Relaxed structures: Pnnm FeAs2(001) on Fm-3m HfO2(111)

2 cells of FeAs2(001) on 6 of HfO2(111), with [010] along [1-21]; the film is strained by +3.7% and +1.9% in the plane and −1.2% along its normal. The learned potential PET-MAD placed the film on the substrate, for up to three pairs of terminations. DFT then relaxed up to 6 Å on each side of the interface, with the rest of the substrate held and the rest of the film rigid, and the same atoms of each slab alone.

The interface (64 As, 32 Fe, 42 Hf and 84 O atoms), relaxed in r2SCAN+rVV10:
222
Lattice="0 6.1702 0 -10.6871 0 0 0 0 56" pbc="T T F"
O -10.685 2.056 6.927
O -7.123 2.056 6.927
O -3.56 2.056 6.927
O -8.904 5.141 6.927
O -5.342 5.141 6.927
O -1.779 5.141 6.927
Hf -8.909 3.079 7.725
Hf -5.346 3.079 7.725
Hf -1.784 3.079 7.725
Hf -7.128 6.164 7.725
Hf -3.565 6.164 7.725
Hf -0.003 6.164 7.725
O -8.905 1.027 8.458
O -5.343 1.027 8.458
O -1.78 1.027 8.458
O -7.124 4.112 8.458
O -3.561 4.112 8.458
O 0.001 4.112 8.458
O -8.906 3.083 9.859
O -5.343 3.083 9.859
O -1.781 3.083 9.859
O -7.125 6.168 9.859
O -3.562 6.168 9.859
O 0 6.168 9.859
Hf -8.912 1.026 10.601
Hf -5.35 1.026 10.601
Hf -1.787 1.026 10.601
Hf -7.131 4.111 10.601
Hf -3.568 4.111 10.601
Hf -0.006 4.111 10.601
O -7.125 2.055 11.329
O -3.563 2.055 11.329
O 0 2.055 11.329
O -8.906 5.14 11.329
O -5.344 5.14 11.329
O -1.782 5.14 11.329
O -8.906 1.028 12.796
O -5.343 1.028 12.796
O -1.781 1.028 12.796
O -7.125 4.114 12.796
O -3.562 4.114 12.796
O 0 4.114 12.796
Hf -7.125 2.057 13.524
Hf -3.562 2.057 13.524
Hf 0 2.057 13.524
Hf -8.906 5.142 13.524
Hf -5.343 5.142 13.524
Hf -1.781 5.142 13.524
O -7.125 0 14.251
O -3.562 0 14.251
O 0 0 14.251
O -8.906 3.085 14.251
O -5.343 3.085 14.251
O -1.781 3.085 14.251
O -7.125 2.057 15.705
O -3.562 2.057 15.705
O 0 2.057 15.705
O -8.906 5.142 15.705
O -5.343 5.142 15.705
O -1.781 5.142 15.705
Hf -7.125 0 16.432
Hf -3.562 0 16.432
Hf 0 0 16.432
Hf -8.906 3.085 16.432
Hf -5.343 3.085 16.432
Hf -1.781 3.085 16.432
O -8.906 1.028 17.159
O -5.343 1.028 17.159
O -1.781 1.028 17.159
O -7.125 4.114 17.159
O -3.562 4.114 17.159
O 0 4.114 17.159
O -7.125 0 18.614
O -3.562 0 18.614
O 0 0 18.614
O -8.906 3.085 18.614
O -5.343 3.085 18.614
O -1.781 3.085 18.614
Hf -8.906 1.028 19.341
Hf -5.343 1.028 19.341
Hf -1.781 1.028 19.341
Hf -7.125 4.114 19.341
Hf -3.562 4.114 19.341
Hf 0 4.114 19.341
O -7.125 2.057 20.068
O -3.562 2.057 20.068
O 0 2.057 20.068
O -8.906 5.142 20.068
O -5.343 5.142 20.068
O -1.781 5.142 20.068
O -8.937 0.901 21.489
O -5.326 0.967 21.5
O -1.779 0.965 21.479
O -7.054 4.226 21.573
O -3.547 4.214 21.632
O -0.083 4.233 21.594
Hf -5.346 5.188 22.229
Hf -10.646 2.062 22.256
Hf -7.155 2.074 22.257
Hf -3.547 2.098 22.266
Hf -8.924 5.111 22.271
Hf -1.776 5.209 22.311
O -8.902 3.039 22.568
O -1.754 2.924 23.006
O -5.337 2.961 22.97
O -7.178 0.106 23.093
O -0.04 0.124 23.168
O -3.503 0.22 23.152
O -5.307 5.092 24.287
O -7.232 2.349 24.425
O -8.973 4.871 24.384
O -10.512 2.36 24.496
O -1.856 4.958 24.485
O -3.55 2.397 24.654
Hf -1.635 3.026 25.14
Hf -5.422 3.198 25.113
Hf -7.124 6.127 25.134
Hf -3.586 0.17 25.215
Hf -10.634 6.104 25.247
Hf -8.815 3.084 25.493
O -1.687 0.968 25.698
O -5.464 1.065 25.729
O -8.846 0.868 25.755
O -7.051 4.298 26.064
O -10.661 4.286 26.312
O -4.017 4.701 26.349
As -3.489 2.446 28.038
Fe -9.979 4.729 28.126
As -0.085 0.816 28.242
As -8.949 2.544 28.179
Fe -4.444 4.728 28.152
As -5.367 0.779 28.28
As -6.168 3.878 29.44
As -8.157 5.553 29.413
Fe -7.16 1.636 29.501
As -0.862 3.834 29.501
As -2.769 5.527 29.488
Fe -1.8 1.606 29.553
As -3.524 2.465 30.916
Fe -9.812 4.717 30.942
As -5.416 0.768 30.955
As -0.062 0.772 30.981
As -8.858 2.485 30.953
Fe -4.485 4.704 30.952
Fe -7.133 1.616 32.334
As -6.196 3.862 32.333
As -0.854 3.866 32.345
As -8.091 5.543 32.334
As -2.759 5.545 32.347
Fe -1.796 1.615 32.354
As -5.42 0.781 33.767
As -0.077 0.781 33.767
As -8.865 2.463 33.767
As -3.522 2.463 33.767
Fe -9.82 4.703 33.768
Fe -4.477 4.703 33.768
Fe -7.143 1.62 35.18
Fe -1.8 1.62 35.18
As -6.198 3.86 35.181
As -0.854 3.86 35.181
As -8.097 5.543 35.18
As -2.753 5.543 35.18
As -5.42 0.781 36.594
As -0.077 0.781 36.594
As -8.865 2.463 36.594
As -3.522 2.463 36.594
Fe -9.82 4.703 36.596
Fe -4.477 4.703 36.596
Fe -7.143 1.62 38.008
Fe -1.8 1.62 38.008
As -6.198 3.86 38.009
As -0.854 3.86 38.009
As -8.097 5.543 38.008
As -2.753 5.543 38.008
As -5.42 0.781 39.422
As -0.077 0.781 39.422
As -8.865 2.463 39.422
As -3.522 2.463 39.422
Fe -9.82 4.703 39.423
Fe -4.477 4.703 39.423
Fe -7.143 1.62 40.836
Fe -1.8 1.62 40.836
As -6.198 3.86 40.837
As -0.854 3.86 40.837
As -8.097 5.543 40.836
As -2.753 5.543 40.836
As -5.42 0.781 42.25
As -0.077 0.781 42.25
As -8.865 2.463 42.25
As -3.522 2.463 42.25
Fe -9.82 4.703 42.251
Fe -4.477 4.703 42.251
Fe -7.143 1.62 43.664
Fe -1.8 1.62 43.664
As -6.198 3.86 43.665
As -0.854 3.86 43.665
As -8.097 5.543 43.664
As -2.753 5.543 43.664
As -5.42 0.781 45.08
As -0.077 0.781 45.08
As -8.866 2.456 45.08
As -3.522 2.456 45.08
Fe -9.818 4.703 45.071
Fe -4.475 4.703 45.071
Fe -7.143 1.619 46.438
Fe -1.8 1.619 46.438
As -6.208 3.854 46.476
As -0.864 3.854 46.476
As -8.081 5.551 46.478
As -2.737 5.551 46.478
As -5.403 0.762 47.94
As -0.059 0.762 47.94
As -8.88 2.474 47.94
As -3.536 2.474 47.94
Fe -9.815 4.702 47.924
Fe -4.471 4.702 47.924
Fe -7.142 1.615 49.099
Fe -1.799 1.615 49.099
As -6.245 3.775 49.219
As -0.902 3.775 49.219
As -8.039 5.623 49.22
As -2.696 5.623 49.22

The strained slab of Pnnm FeAs2(001) alone (64 As and 32 Fe atoms), relaxed in r2SCAN+rVV10:
96
Lattice="0 6.1702 0 -10.6871 0 0 0 0 34.56" pbc="T T F"
As -10.631 0.354 6.726
As -5.288 0.354 6.726
As -8.85 2.196 6.725
As -3.506 2.196 6.725
Fe -9.74 4.361 6.822
Fe -4.396 4.361 6.823
As -6.11 3.506 8.043
As -0.766 3.506 8.043
As -8.027 5.215 8.044
As -2.683 5.215 8.044
Fe -7.069 1.276 8.067
Fe -1.725 1.276 8.067
As -5.344 0.425 9.493
As -0.001 0.425 9.494
As -8.795 2.125 9.492
As -3.451 2.125 9.492
Fe -9.74 4.361 9.529
Fe -4.397 4.361 9.529
Fe -7.069 1.276 10.905
Fe -1.726 1.276 10.905
As -6.12 3.519 10.907
As -0.776 3.518 10.907
As -8.02 5.203 10.908
As -2.676 5.203 10.908
As -5.344 0.437 12.33
As -0.001 0.437 12.33
As -8.789 2.119 12.33
As -3.446 2.119 12.33
Fe -9.744 4.359 12.331
Fe -4.401 4.359 12.331
Fe -7.067 1.276 13.743
Fe -1.724 1.276 13.743
As -6.122 3.516 13.745
As -0.778 3.516 13.745
As -8.021 5.199 13.744
As -2.677 5.199 13.744
As -5.344 0.437 15.158
As -0.001 0.437 15.158
As -8.789 2.119 15.158
As -3.446 2.119 15.158
Fe -9.744 4.359 15.159
Fe -4.401 4.359 15.159
Fe -7.067 1.276 16.571
Fe -1.724 1.276 16.571
As -6.122 3.516 16.572
As -0.778 3.516 16.572
As -8.021 5.199 16.571
As -2.677 5.199 16.571
As -5.344 0.437 17.985
As -0.001 0.437 17.985
As -8.789 2.119 17.985
As -3.446 2.119 17.985
Fe -9.744 4.359 17.986
Fe -4.401 4.359 17.986
Fe -7.067 1.276 19.399
Fe -1.724 1.276 19.399
As -6.122 3.516 19.4
As -0.778 3.516 19.4
As -8.021 5.199 19.399
As -2.677 5.199 19.399
As -5.344 0.437 20.813
As -0.001 0.437 20.813
As -8.789 2.119 20.813
As -3.446 2.119 20.813
Fe -9.744 4.359 20.814
Fe -4.401 4.359 20.814
Fe -7.067 1.276 22.227
Fe -1.724 1.276 22.227
As -6.122 3.516 22.228
As -0.778 3.516 22.228
As -8.021 5.199 22.227
As -2.677 5.199 22.227
As -5.344 0.438 23.643
As -0.001 0.438 23.643
As -8.79 2.112 23.643
As -3.446 2.112 23.643
Fe -9.742 4.359 23.634
Fe -4.399 4.359 23.634
Fe -7.067 1.275 25.002
Fe -1.723 1.275 25.002
As -6.132 3.51 25.039
As -0.788 3.51 25.039
As -8.004 5.207 25.041
As -2.661 5.207 25.041
As -10.67 0.418 26.503
As -5.326 0.418 26.503
As -8.804 2.13 26.503
As -3.46 2.13 26.503
Fe -9.739 4.358 26.487
Fe -4.395 4.358 26.487
Fe -7.066 1.271 27.662
Fe -1.722 1.271 27.662
As -6.169 3.431 27.782
As -0.826 3.431 27.782
As -7.963 5.279 27.784
As -2.619 5.279 27.784
